Relaxed surfaces of Sc11Ge10 (I4/mmm)

Miller indices refer to the conventional cell with roughly a = 10.3 Å, c = 15.3 Å. A slab's termination, or an adsorbate's site, needn't be the most stable one. Unless it was free, the lattice is the bulk crystal's, which may come from another functional.

A (101) slab with Ge4 beyond the crystal's formula (44 Ge and 44 Sc atoms), relaxed in r2SCAN:
88
Lattice="10.2764 0 0 -5.1382 9.2188 0 0 0 32.4458" pbc="T T F"
Ge 3.446 0.717 7.634
Ge 6.831 0.717 7.634
Ge 2.493 2.902 8.29
Ge 7.783 2.902 8.29
Sc -3.296 7.797 8.414
Sc 3.296 7.797 8.414
Sc 5.138 2.845 8.473
Ge -1.245 5.88 8.734
Ge 1.245 5.88 8.734
Ge 5.138 5.824 8.785
Sc 0 8.452 9.234
Sc 0 3.177 9.322
Ge 0 0.378 9.746
Sc 3.336 4.64 10.409
Sc 6.941 4.64 10.409
Sc 2.589 1.067 10.522
Sc 7.688 1.067 10.522
Ge -2.11 7.373 10.92
Ge 2.11 7.373 10.92
Ge 5.138 2.143 11.205
Sc 5.138 7.397 11.344
Sc 0 5.722 11.409
Ge -1.454 3.456 11.873
Ge 1.454 3.456 11.873
Sc 0 1.201 12.488
Sc 0 8.901 12.526
Ge 5.138 5 12.951
Ge -3.034 8.742 12.961
Ge 3.034 8.742 12.961
Sc 3.281 2.519 13.512
Sc 6.996 2.519 13.512
Sc -2.555 5.898 13.587
Sc 2.555 5.898 13.587
Ge 0 6.671 14.095
Sc 0 3.781 14.273
Sc 5.138 7.751 14.832
Ge 5.138 1.449 15.015
Ge 1.282 1.306 15.112
Ge 8.995 1.306 15.112
Sc -1.764 8.543 15.356
Sc 1.764 8.543 15.356
Sc 5.138 4.467 15.722
Ge -2.12 4.081 15.969
Ge 2.12 4.081 15.969
Ge -3.018 6.392 16.477
Ge 3.018 6.392 16.477
Sc 0 6.006 16.724
Sc 3.375 1.93 17.089
Sc 6.902 1.93 17.089
Ge -3.857 9.167 17.334
Ge 3.857 9.167 17.334
Ge 0 9.025 17.431
Sc 0 2.723 17.613
Sc 5.138 6.693 18.173
Ge 5.138 3.803 18.351
Sc 2.583 4.575 18.859
Sc 7.693 4.575 18.859
Sc -1.857 7.955 18.934
Sc 1.857 7.955 18.934
Ge 2.104 1.732 19.485
Ge 8.172 1.732 19.485
Ge 0 5.474 19.494
Sc 5.138 1.572 19.919
Sc 0 0.054 19.958
Ge -3.684 7.018 20.573
Ge 3.684 7.018 20.573
Sc 5.138 4.751 21.037
Sc 0 3.076 21.102
Ge 0 8.33 21.241
Ge 3.029 3.101 21.526
Ge 7.248 3.101 21.526
Sc 2.589 0.188 21.924
Sc 7.688 0.188 21.924
Sc -1.802 5.833 22.037
Sc 1.802 5.833 22.037
Ge 0 0.877 22.7
Sc 5.138 7.296 23.124
Sc 5.138 2.021 23.211
Ge 0 4.649 23.661
Ge 3.893 4.593 23.712
Ge 6.383 4.593 23.712
Sc 1.842 2.677 24.032
Sc 8.435 2.677 24.032
Sc 0 7.628 23.973
Ge -2.645 7.572 24.156
Ge 2.645 7.572 24.156
Ge 3.446 0.538 24.812
Ge 6.831 0.538 24.812

A (101) slab with Ge6Sc6 beyond the crystal's formula (26 Ge and 28 Sc atoms), relaxed in r2SCAN:
54
Lattice="10.2764 0 0 -5.1382 9.2188 0 0 0 25.8825" pbc="T T F"
Ge 0 3.427 7.503
Sc 2.018 1.539 7.934
Sc 8.259 1.539 7.934
Sc 0 6.767 8.35
Ge -3.173 6.285 8.62
Ge 3.173 6.285 8.62
Ge -2.297 8.507 9.027
Ge 2.297 8.507 9.027
Sc 5.138 8.282 9.285
Sc -1.743 4.256 9.477
Sc 1.743 4.256 9.477
Ge 0 2.047 9.728
Ge 3.892 2.448 9.696
Ge 6.385 2.448 9.696
Sc 5.138 5.044 10.083
Sc 0 9.118 10.416
Ge 0 6.107 10.85
Sc 1.905 1.058 11.391
Sc 8.372 1.058 11.391
Sc -2.563 6.82 11.418
Sc 2.563 6.82 11.418
Ge 3.007 3.906 11.896
Ge 7.269 3.906 11.896
Ge 5.138 7.805 12.077
Sc 5.138 2.303 12.351
Sc 0 3.876 12.407
Ge 3.767 0 12.941
Ge 6.509 0 12.941
Sc 5.138 5.343 13.476
Sc 0 6.916 13.531
Ge 0 1.413 13.805
Ge -2.131 5.313 13.987
Ge 2.131 5.313 13.987
Sc 2.576 2.399 14.465
Sc 7.701 2.399 14.465
Sc -3.233 8.161 14.491
Sc 3.233 8.161 14.491
Ge 5.138 3.112 15.032
Sc 5.138 0.101 15.467
Sc 0 4.175 15.799
Ge -1.246 6.771 16.186
Ge 1.246 6.771 16.186
Ge 5.138 7.172 16.155
Sc 3.395 4.962 16.405
Sc 6.882 4.962 16.405
Sc 0 0.936 16.597
Ge 2.841 0.712 16.855
Ge 7.435 0.712 16.855
Ge 1.965 2.933 17.263
Ge 8.311 2.933 17.263
Sc 5.138 2.452 17.532
Sc -3.121 7.68 17.948
Sc 3.121 7.68 17.948
Ge 5.138 5.792 18.379

A (101) slab with Ge6 beyond the crystal's formula (46 Ge and 44 Sc atoms), relaxed in r2SCAN:
90
Lattice="10.2764 0 0 -5.1382 9.2188 0 0 0 32.96" pbc="T T F"
Ge 0 7.053 7.78
Ge -3.238 6.396 7.969
Ge 3.238 6.396 7.969
Ge -2.393 8.601 8.487
Ge 2.393 8.601 8.487
Sc 5.138 8.394 8.6
Sc -1.763 4.266 8.665
Sc 1.763 4.266 8.665
Ge 0 2.239 8.993
Ge 3.89 2.441 9.011
Ge 6.386 2.441 9.011
Sc 5.138 5.021 9.362
Sc 0 9.087 9.738
Ge 0 6.129 10.101
Sc 1.84 1.11 10.605
Sc 8.437 1.11 10.605
Sc -2.579 6.811 10.782
Sc 2.579 6.811 10.782
Ge 3.022 3.9 11.16
Ge 7.254 3.9 11.16
Ge 5.138 7.848 11.391
Sc 0 3.88 11.581
Sc 5.138 2.276 11.694
Ge 3.666 0.009 12.181
Ge 6.611 0.009 12.181
Sc 5.138 5.407 12.764
Sc 0 6.963 12.804
Ge 0 1.505 13.194
Ge -2.099 5.257 13.213
Ge 2.099 5.257 13.213
Sc 2.584 2.406 13.833
Sc 7.693 2.406 13.833
Sc -3.304 8.25 13.757
Sc 3.304 8.25 13.757
Ge 5.138 3.194 14.365
Sc 5.138 0.318 14.545
Sc 0 4.251 15.068
Ge 5.138 7.17 15.261
Ge -1.291 7.056 15.389
Ge 1.291 7.056 15.389
Sc 3.378 5.056 15.61
Sc 6.898 5.056 15.61
Sc 0 0.973 15.969
Ge 3.02 0.586 16.239
Ge 7.256 0.586 16.239
Ge 2.118 2.905 16.721
Ge 8.159 2.905 16.721
Sc 5.138 2.518 16.991
Sc -3.378 7.654 17.35
Sc 3.378 7.654 17.35
Ge -1.291 5.654 17.571
Ge 1.291 5.654 17.571
Ge 5.138 5.54 17.699
Sc 0 8.459 17.892
Sc 0 3.173 18.415
Ge 0 0.297 18.595
Sc 2.554 1.085 19.127
Sc 7.722 1.085 19.127
Sc 3.304 4.46 19.203
Sc 6.973 4.46 19.203
Ge -2.099 7.453 19.747
Ge 2.099 7.453 19.747
Ge 5.138 1.986 19.766
Sc 0 5.747 20.156
Sc 5.138 7.303 20.196
Ge -1.472 3.482 20.779
Ge 1.472 3.482 20.779
Sc 0 1.215 21.266
Sc 0 8.83 21.379
Ge 5.138 4.862 21.569
Ge -3.022 8.81 21.8
Ge 3.022 8.81 21.8
Sc -2.579 5.899 22.178
Sc 2.579 5.899 22.178
Sc 3.299 2.381 22.355
Sc 6.978 2.381 22.355
Ge 0 6.581 22.859
Sc 0 3.623 23.222
Sc 5.138 7.689 23.598
Ge 1.248 1.05 23.949
Ge 9.029 1.05 23.949
Ge 5.138 1.252 23.967
Sc -1.763 8.444 24.295
Sc 1.763 8.444 24.295
Sc 5.138 4.316 24.36
Ge 2.393 4.109 24.473
Ge 7.883 4.109 24.473
Ge -3.238 6.314 24.991
Ge 3.238 6.314 24.991
Ge 0 5.657 25.18

A (101) slab with Ge8Sc2 beyond the crystal's formula (28 Ge and 24 Sc atoms), relaxed in r2SCAN:
52
Lattice="10.2764 0 0 -5.1382 9.2188 0 0 0 25.1665" pbc="T T F"
Ge 3.162 5.059 7.869
Ge 7.114 5.059 7.869
Sc 0 1.247 7.965
Ge 3.126 0.664 8.172
Ge 7.151 0.664 8.172
Ge 2.258 2.877 8.781
Ge 8.018 2.877 8.781
Sc 5.138 2.583 8.879
Sc -3.377 7.742 8.965
Sc 3.377 7.742 8.965
Ge 5.138 5.666 9.417
Ge -1.271 5.985 9.453
Ge 1.271 5.985 9.453
Sc 0 8.547 9.639
Sc 0 3.373 10.196
Ge 0 0.377 10.424
Sc 2.577 1.094 11.055
Sc 7.7 1.094 11.055
Sc 3.314 4.528 11.069
Sc 6.962 4.528 11.069
Ge -2.149 7.398 11.503
Ge 2.149 7.398 11.503
Ge 5.138 2.047 11.672
Sc 5.138 7.382 12.011
Sc 0 5.755 12.052
Ge -1.459 3.491 12.583
Ge 1.459 3.491 12.583
Sc 0 1.227 13.115
Sc 0 8.819 13.155
Ge 5.138 4.936 13.495
Ge -2.989 8.803 13.664
Ge 2.989 8.803 13.664
Sc 3.314 2.454 14.097
Sc 6.962 2.454 14.097
Sc -2.577 5.888 14.112
Sc 2.577 5.888 14.112
Ge 0 6.606 14.742
Sc 0 3.609 14.971
Sc 5.138 7.654 15.527
Ge 1.271 0.998 15.713
Ge 9.005 0.998 15.713
Ge 5.138 1.316 15.75
Sc -1.762 8.459 16.201
Sc 1.762 8.459 16.201
Sc 5.138 4.4 16.287
Ge -2.258 4.105 16.385
Ge 2.258 4.105 16.385
Ge -3.126 6.318 16.994
Ge 3.126 6.318 16.994
Sc 0 5.736 17.201
Ge 3.162 1.923 17.298
Ge 7.114 1.923 17.298

A (101) slab with Sc beyond the crystal's formula (30 Ge and 34 Sc atoms), relaxed in r2SCAN:
64
Lattice="10.2764 0 0 -5.1382 9.2188 0 0 0 27.6983" pbc="T T F"
Ge 0 1.026 7.587
Sc 2.575 0.872 8.216
Sc 7.701 0.872 8.216
Sc 3.516 4.611 8.466
Sc 6.76 4.611 8.466
Ge -2.311 7.217 8.503
Ge 2.311 7.217 8.503
Ge 5.138 2.193 8.692
Sc 0 5.738 8.907
Sc 5.138 7.537 8.967
Ge -1.312 3.274 9.129
Ge 1.312 3.274 9.129
Sc 0 8.888 10.015
Sc 0 1.101 10.354
Ge -3.003 8.627 10.54
Ge 3.003 8.627 10.54
Ge 5.138 5.077 10.715
Sc 3.202 2.564 11.086
Sc 7.074 2.564 11.086
Sc -2.578 5.935 11.342
Sc 2.578 5.935 11.342
Ge 0 6.692 11.626
Sc 0 3.832 11.728
Sc 5.138 7.78 12.506
Ge 5.138 1.544 12.568
Ge 1.284 1.419 12.799
Ge 8.992 1.419 12.799
Sc -1.731 8.593 12.953
Sc 1.731 8.593 12.953
Sc 5.138 4.457 13.44
Ge -2.111 4.048 13.546
Ge 2.111 4.048 13.546
Ge -3.027 6.425 14.152
Ge 3.027 6.425 14.152
Sc 0 6.016 14.258
Sc 3.407 1.88 14.745
Sc 6.869 1.88 14.745
Ge -3.854 9.055 14.899
Ge 3.854 9.055 14.899
Ge 0 8.929 15.13
Sc 0 2.694 15.193
Sc 5.138 6.641 15.971
Ge 5.138 3.782 16.072
Sc 2.56 4.539 16.356
Sc 7.716 4.539 16.356
Sc -1.936 7.91 16.612
Sc 1.936 7.91 16.612
Ge 0 5.397 16.983
Ge 2.135 1.847 17.159
Ge 8.141 1.847 17.159
Sc 0 0.154 17.345
Sc 5.138 1.585 17.683
Ge -3.826 7.199 18.569
Ge 3.826 7.199 18.569
Sc 0 2.936 18.731
Sc 5.138 4.735 18.791
Ge 0 8.28 19.006
Ge 2.827 3.257 19.195
Ge 7.449 3.257 19.195
Sc -1.622 5.863 19.233
Sc 1.622 5.863 19.233
Sc 2.575 0.383 19.482
Sc 7.701 0.383 19.482
Ge 0 0.229 20.111

A (101) slab with Ge4Sc4 beyond the crystal's formula (44 Ge and 48 Sc atoms), relaxed in r2SCAN:
92
Lattice="10.2764 0 0 -5.1382 9.2188 0 0 0 33.6987" pbc="T T F"
Sc 7.394 4.999 7.721
Sc 0.223 1.28 8.024
Ge 7.121 0.516 8.235
Ge 3.071 0.636 8.292
Ge 8.021 2.718 8.687
Ge 2.337 2.959 8.762
Sc 5.133 2.565 8.883
Sc 3.4 7.663 9.066
Ge 5.218 5.574 9.164
Sc -3.381 7.759 9.205
Ge 1.288 5.92 9.36
Ge -1.17 5.982 9.416
Sc -0.017 8.562 9.716
Sc -0.013 3.434 10.127
Ge -0.012 0.337 10.446
Sc 3.313 4.568 10.94
Sc 6.964 4.568 11.045
Sc 2.545 1.117 11.101
Sc 7.71 1.064 11.061
Ge 2.145 7.38 11.53
Ge 5.149 2.07 11.649
Ge -2.139 7.42 11.613
Sc 0 5.807 12.081
Sc 5.133 7.391 12.06
Ge 1.469 3.535 12.544
Ge -1.454 3.535 12.555
Sc -0.008 8.894 13.147
Sc -0.009 1.249 13.171
Ge 5.141 4.984 13.539
Ge -3.048 8.773 13.614
Ge 3.025 8.759 13.587
Sc 3.298 2.515 14.093
Sc 6.977 2.509 14.088
Sc -2.552 5.908 14.216
Sc 2.552 5.897 14.199
Ge 0.002 6.687 14.747
Sc 0.003 3.791 14.928
Sc 5.135 7.756 15.458
Ge 5.136 1.456 15.591
Ge 8.984 1.317 15.743
Ge 1.291 1.336 15.76
Sc -1.75 8.555 16.008
Sc 1.748 8.551 15.997
Sc 5.135 4.456 16.321
Ge -2.122 4.084 16.602
Ge 2.119 4.082 16.614
Ge -3.016 6.389 17.096
Ge 3.02 6.392 17.085
Sc 0.003 6.017 17.378
Sc 3.39 1.923 17.702
Sc 6.889 1.918 17.691
Ge 3.848 9.137 17.939
Ge -3.846 9.157 17.956
Ge 0.003 9.017 18.108
Sc 0.003 2.717 18.241
Sc 5.135 6.683 18.771
Ge 5.137 3.786 18.952
Sc 2.586 4.576 19.499
Sc 7.69 4.565 19.483
Sc -1.839 7.964 19.61
Sc 1.84 7.959 19.606
Ge 2.113 1.714 20.112
Ge 8.186 1.701 20.085
Ge -0.002 5.489 20.16
Sc 0.009 0.005 20.528
Sc 5.146 1.58 20.552
Ge -3.685 6.938 21.143
Ge 3.669 6.938 21.155
Sc 0.005 3.083 21.639
Sc 5.138 4.666 21.618
Ge -0.011 8.404 22.049
Ge 7.277 3.053 22.086
Ge 2.993 3.093 22.169
Sc 7.731 0.137 22.597
Sc 2.566 0.191 22.638
Sc -1.826 5.905 22.654
Sc 1.825 5.906 22.759
Ge 0.012 0.918 23.253
Sc 5.151 7.039 23.571
Sc 5.156 1.911 23.983
Ge 6.308 4.491 24.283
Ge 3.85 4.553 24.339
Sc 8.519 2.714 24.493
Ge -0.08 4.9 24.534
Sc 1.738 2.811 24.633
Sc 0.005 7.909 24.816
Ge 2.801 7.515 24.936
Ge -2.883 7.755 25.011
Ge 7.206 0.618 25.407
Ge 3.155 0.739 25.464
Sc 4.915 9.193 25.674
Sc -2.256 5.474 25.978

A (101) slab with Ge8Sc13 beyond the crystal's formula (58 Ge and 68 Sc atoms), relaxed in r2SCAN:
126
Lattice="10.554 0 0 -0.548 17.9526 0 0 0 27.6983" pbc="T T F"
Ge 0.335 17.454 7.578
Sc 2.012 1.813 8.212
Sc 9.516 15.282 8.213
Sc 4.561 6.253 8.324
Sc 7.091 10.789 8.327
Sc 7.304 3.608 8.44
Sc 0.237 9.841 8.446
Sc 5.749 0.806 8.468
Ge 10.187 3.444 8.482
Ge 1.933 7.461 8.466
Ge 4.69 12.392 8.485
Sc 1.801 12.633 8.479
Ge 6.882 16.438 8.501
Ge 4.399 3.436 8.692
Ge 9.409 12.399 8.701
Sc 10.032 6.18 8.878
Sc 4.47 15.145 8.909
Sc 9.08 0.812 8.954
Sc 3.471 9.84 9.044
Ge 1.673 15.218 9.102
Ge 2.956 17.495 9.125
Ge 7.279 6.107 9.279
Ge 8.641 8.557 9.271
Sc 2.201 4.633 10.016
Sc 7.226 13.64 10.019
Sc 6.036 8.401 10.318
Sc 0.416 17.416 10.345
Ge 0.507 2.151 10.525
Ge 3.482 7.414 10.538
Ge 5.549 11.09 10.549
Ge 8.454 16.377 10.535
Ge 6.932 2 10.714
Ge 1.394 11.006 10.733
Sc 3.804 1.54 11.078
Sc 5.66 4.884 11.128
Sc 8.837 10.567 11.134
Sc 0.15 13.905 11.081
Sc 8.909 3.858 11.306
Sc 0.879 8.344 11.315
Sc 3.406 12.799 11.349
Sc 5.89 17.303 11.341
Ge 0.291 5.722 11.612
Ge 5.308 14.687 11.63
Sc 2.804 16.075 11.719
Sc 8.354 7.116 11.775
Sc 9.289 0.705 12.5
Sc 3.753 9.673 12.51
Ge 3.816 3.72 12.576
Ge 8.867 12.743 12.593
Ge 1.866 0.42 12.793
Ge 5.59 7.173 12.788
Ge 6.85 9.424 12.794
Ge 0.078 16.143 12.798
Sc 1.089 3.264 12.938
Sc 2.789 6.305 12.945
Sc 6.126 12.258 12.962
Sc 7.815 15.299 12.954
Sc 6.388 2.308 13.44
Sc 0.848 11.306 13.449
Ge 7.499 5.153 13.547
Ge 4.016 17.822 13.543
Ge 9.579 8.856 13.563
Ge 1.978 14.134 13.559
Ge 9.124 3.208 14.139
Ge 1.523 8.486 14.136
Sc 10.254 6.036 14.249
Ge 3.603 12.189 14.151
Ge 6.538 17.473 14.156
Sc 4.714 15.034 14.258
Sc 3.287 2.043 14.744
Sc 4.976 5.083 14.736
Sc 8.313 11.036 14.753
Sc 10.013 14.078 14.76
Ge 0.47 1.199 14.901
Ge 4.252 7.918 14.904
Ge 5.512 10.169 14.911
Ge 9.236 16.922 14.905
Ge 2.235 4.599 15.105
Ge 7.286 13.622 15.122
Sc 7.349 7.669 15.188
Sc 1.813 16.637 15.199
Sc 2.748 10.226 15.924
Sc 8.298 1.267 15.979
Ge 5.794 2.655 16.068
Ge 0.257 11.62 16.087
Sc 7.696 4.543 16.349
Sc 5.212 0.039 16.358
Sc 10.223 8.998 16.384
Sc 2.193 13.484 16.392
Sc 0.398 3.437 16.617
Sc 2.265 6.774 16.564
Sc 5.442 12.458 16.57
Sc 7.299 15.802 16.62
Ge 9.708 6.335 16.965
Ge 4.17 15.341 16.985
Ge 5.553 6.252 17.149
Ge 2.648 0.964 17.163
Ge 7.621 9.928 17.161
Ge 0.041 15.191 17.173
Sc 5.066 8.941 17.38
Sc -0.416 17.879 17.353
Sc 3.876 3.702 17.679
Sc 8.901 12.709 17.682
Ge 2.461 8.785 18.427
Ge 3.823 11.235 18.42
Ge 9.429 2.123 18.596
Ge 7.598 17.799 18.574
Sc 7.631 7.502 18.654
Sc 2.022 16.529 18.744
Sc 6.632 2.197 18.789
Sc 1.07 11.161 18.82
Ge 1.693 4.943 18.997
Ge 6.703 13.906 19.006
Ge 4.22 0.904 19.197
Sc 9.301 4.708 19.219
Ge 6.412 4.949 19.214
Ge 9.169 9.881 19.232
Ge 0.915 13.898 19.216
Sc 5.353 16.535 19.23
Sc 0.311 7.5 19.252
Sc 3.798 13.734 19.258
Sc 4.011 6.553 19.371
Sc 6.541 11.089 19.374
Sc 1.586 2.06 19.486
Sc 9.09 15.529 19.487
Ge -0.335 17.841 20.121

A (101) slab (40 Ge and 44 Sc atoms), relaxed in r2SCAN with the first 42 atoms held:
84
Lattice="10.2764 0 0 -5.1382 9.2188 0 0 0 31.5951" pbc="T T F"
Sc 5.138 2.276 11.615
Sc 0 3.853 11.68
Ge 3.663 0 12.214
Ge 6.614 0 12.214
Sc 5.138 5.366 12.748
Sc 0 6.943 12.813
Ge 0 1.472 13.202
Ge -2.126 5.269 13.191
Ge 2.126 5.269 13.191
Sc -3.328 8.21 13.717
Sc 3.328 8.21 13.717
Sc 2.591 2.409 13.831
Sc 7.686 2.409 13.831
Ge 5.138 3.177 14.347
Sc 5.138 0.308 14.547
Sc 0 4.286 15.091
Ge 5.138 7.177 15.255
Ge -1.281 7.069 15.416
Ge 1.281 7.069 15.416
Sc 3.373 5.063 15.613
Sc 6.904 5.063 15.613
Sc 0 0.965 15.982
Ge 3.012 0.592 16.239
Ge 7.264 0.592 16.239
Ge 2.126 2.899 16.721
Ge 8.151 2.899 16.721
Sc 5.138 2.526 16.978
Sc -3.373 7.647 17.347
Sc 3.373 7.647 17.347
Ge -1.281 5.641 17.544
Ge 1.281 5.641 17.544
Ge 5.138 5.533 17.705
Sc 0 8.424 17.869
Sc 0 3.183 18.413
Ge 0 0.314 18.613
Sc 2.547 1.082 19.129
Sc 7.729 1.082 19.129
Sc 3.328 4.5 19.243
Sc 6.949 4.5 19.243
Ge 5.138 2.019 19.758
Ge -2.126 7.441 19.769
Ge 2.126 7.441 19.769
Sc 0 7.061 7.666
Ge -3.058 6.373 7.856
Ge 3.058 6.373 7.856
Ge -2.293 8.639 8.422
Ge 2.293 8.639 8.422
Sc 5.138 8.355 8.534
Sc -1.788 4.176 8.708
Sc 1.788 4.176 8.708
Ge 0 2.192 8.998
Ge 3.899 2.422 8.993
Ge 6.377 2.422 8.993
Sc 5.138 5.039 9.254
Sc 0 9.115 9.82
Ge 0 6.038 10.07
Sc 1.84 1.076 10.601
Sc 8.436 1.076 10.601
Sc -2.556 6.806 10.717
Sc 2.556 6.806 10.717
Ge 3.026 3.905 11.167
Ge 7.25 3.905 11.167
Ge 5.138 7.784 11.295
Sc 0 5.741 20.124
Sc 5.138 7.34 20.202
Ge -1.507 3.52 20.857
Ge 1.507 3.52 20.857
Sc 0 1.25 21.265
Sc 0 8.747 21.352
Ge 5.138 5.009 21.779
Ge -2.991 8.85 21.751
Ge 2.991 8.85 21.751
Sc -2.533 6.029 22.099
Sc 2.533 6.029 22.099
Sc 3.422 2.331 22.214
Sc 6.855 2.331 22.214
Sc 0 3.657 23.224
Ge 0 6.5 23.176
Sc 5.138 7.928 23.415
Ge 5.138 1.126 23.847
Ge 1.247 1.22 24.061
Ge 9.03 1.22 24.061
Sc -1.821 8.52 24.186
Sc 1.821 8.52 24.186

A (215) slab (80 Ge and 88 Sc atoms), relaxed in r2SCAN:
168
Lattice="17.961 0 0 -3.2618 17.6623 0 0 0 25.7344" pbc="T T F"
Ge 1.253 16.04 7.734
Ge 4.064 6.593 7.943
Sc 3.102 4.168 8.318
Ge 2.655 12.278 8.311
Ge 7.54 13.032 8.51
Sc 0.333 13.642 8.537
Ge 8.902 16.607 8.521
Ge 5.566 2.868 8.636
Sc 9.991 6.878 8.644
Sc -1.268 7.159 8.56
Sc 13.293 7.762 8.616
Sc 8.435 10.504 8.567
Ge -2.141 14.52 8.634
Ge 11.128 9.425 8.748
Sc 3.521 14.871 8.679
Sc 14.541 0.066 8.839
Ge 0.473 4.889 8.762
Sc 10.708 1.218 8.944
Sc 0.348 10.294 9.019
Sc -1.161 16.928 9.056
Ge 5.035 17.294 9.137
Ge 17.199 0.526 9.189
Sc 9.955 14.214 9.151
Sc 5.659 0.273 9.279
Sc 6.517 5.313 9.28
Sc 5.01 8.57 9.345
Sc 15.297 12.093 9.342
Ge 3.335 1.637 9.355
Sc 16.084 3.038 9.352
Ge 9.602 4.044 9.395
Sc 5.277 11.974 9.384
Ge 12.625 12.763 9.403
Sc 1.807 7.403 9.513
Ge 7.678 7.802 9.532
Ge 14.832 5.559 9.581
Ge 15.249 9.375 9.628
Sc 12.223 4.838 9.74
Ge 13.268 2.236 9.924
Ge 3.04 10.359 9.892
Sc 6.888 15.308 9.868
Sc 13.762 15.4 10.014
Ge 10.501 11.528 10.055
Ge 1.289 15.591 10.293
Ge 4.217 6.024 10.424
Sc 1.105 2.248 10.7
Sc 7.794 2.42 10.736
Ge 11.671 7.496 10.807
Ge 6.909 9.972 10.842
Ge -0.172 12.057 10.923
Ge 2.011 4.827 10.995
Ge -0.726 8.329 10.953
Sc 12.852 10.251 10.989
Sc -0.727 5.529 11.121
Ge 11.371 15.998 11.083
Sc 4.546 3.256 11.169
Sc 9.481 9.043 11.245
Sc 2.397 12.966 11.159
Sc 9.096 17.565 11.244
Ge 9.597 0.125 11.273
Sc 8.018 12.344 11.445
Sc -1.272 14.474 11.492
Sc 9.28 5.695 11.6
Ge 5.137 13.668 11.586
Sc 14.467 7.297 11.678
Ge 14.082 12.896 11.71
Sc 3.884 16.173 11.712
Ge 9.089 14.769 11.813
Sc 15.859 0.591 11.852
Ge 3.673 8.077 11.886
Ge -2.481 17.028 11.855
Sc 11.011 2.792 12.026
Sc 14.271 3.9 12.004
Sc 1.342 9.805 11.976
Sc 11.468 13.435 12.046
Sc 3.487 0.112 12.099
Ge 16.949 2.981 12.135
Sc 6.418 7.467 12.058
Ge 6.075 0.923 12.185
Ge 6.549 4.77 12.285
Sc 15.93 10.634 12.266
Sc 4.787 10.633 12.406
Ge 12.135 5.536 12.477
Ge 1.452 6.945 12.475
Ge 10.512 10.993 12.801
Ge 1.248 15.095 12.933
Ge 13.569 1.481 13.259
Ge 2.887 2.889 13.257
Sc 6.973 15.455 13.329
Ge 8.472 3.656 13.449
Ge 8.946 7.503 13.549
Sc 13.79 15.454 13.468
Ge 16.033 5.444 13.6
Sc 11.534 8.314 13.636
Sc 8.603 0.959 13.677
Sc 0.75 4.525 13.731
Sc 4.01 5.634 13.708
Sc 0.292 12.653 13.688
Ge 11.348 0.349 13.848
Sc 10.418 16.283 13.759
Sc -0.838 7.835 13.882
Ge 14.241 9.06 13.879
Ge 2.67 11.319 13.922
Sc 7.875 9.915 14.022
Ge -2.323 13.192 14.025
Sc 0.554 1.129 14.056
Sc 5.742 2.731 14.135
Ge 6.622 12.42 14.148
Sc 13.032 11.614 14.243
Sc 3.742 13.744 14.29
Ge 5.425 8.3 14.461
Sc 2.664 8.523 14.491
Sc 2.278 17.045 14.49
Sc 15.748 2.896 14.613
Sc 10.475 5.17 14.566
Sc 9.362 13.122 14.575
Ge 13.01 3.599 14.74
Ge 0.388 10.09 14.652
Sc -1.092 15.837 14.745
Ge 15.747 0.097 14.782
Ge 11.931 14.031 14.811
Ge 3.35 0.93 14.927
Ge 4.85 16.116 14.892
Sc 7.227 6.006 14.999
Sc 13.916 6.178 15.035
Ge 10.804 2.401 15.31
Ge 10.47 10.497 15.442
Sc 15.959 10.688 15.72
Ge 1.258 14.56 15.68
Ge 1.753 6.19 15.81
Ge 8.719 15.729 15.843
Sc 4.872 10.781 15.867
Sc 2.798 3.587 15.995
Ge 14.471 16.713 16.107
Ge 7.344 0.624 16.203
Sc 13.214 1.022 16.222
Ge 0.189 2.867 16.154
Ge 5.419 4.382 16.339
Ge -0.865 13.325 16.331
Sc 16.898 5.388 16.383
Ge 11.686 6.789 16.379
Sc 14.423 13.995 16.392
Sc 6.482 14.114 16.35
Sc 6.75 17.518 16.389
Sc 8.504 3.113 16.454
Ge 15.783 7.9 16.545
Sc 9.362 8.153 16.456
Ge 6.724 8.794 16.597
Sc 1.804 11.874 16.584
Sc 12.92 9.16 16.678
Sc 11.412 15.794 16.716
Sc 4.313 7.208 16.791
Sc 0.48 8.36 16.895
Ge 14.548 3.537 16.973
Ge 0.632 16.663 16.987
Sc 1.728 0.664 17.118
Sc 5.03 1.548 17.091
Ge 9.455 5.558 17.099
Sc 8.239 11.217 17.055
Ge 13.9 11.568 17.101
Sc 16.289 1.266 17.175
Ge 2.857 9.481 17.213
Sc 11.426 12.446 17.197
Ge 4.219 13.056 17.224
Sc 3.325 15.584 17.168
Sc 11.919 4.258 17.416
Ge 9.105 13.81 17.424
Ge 10.957 1.833 17.791
Ge 10.506 10.048 18
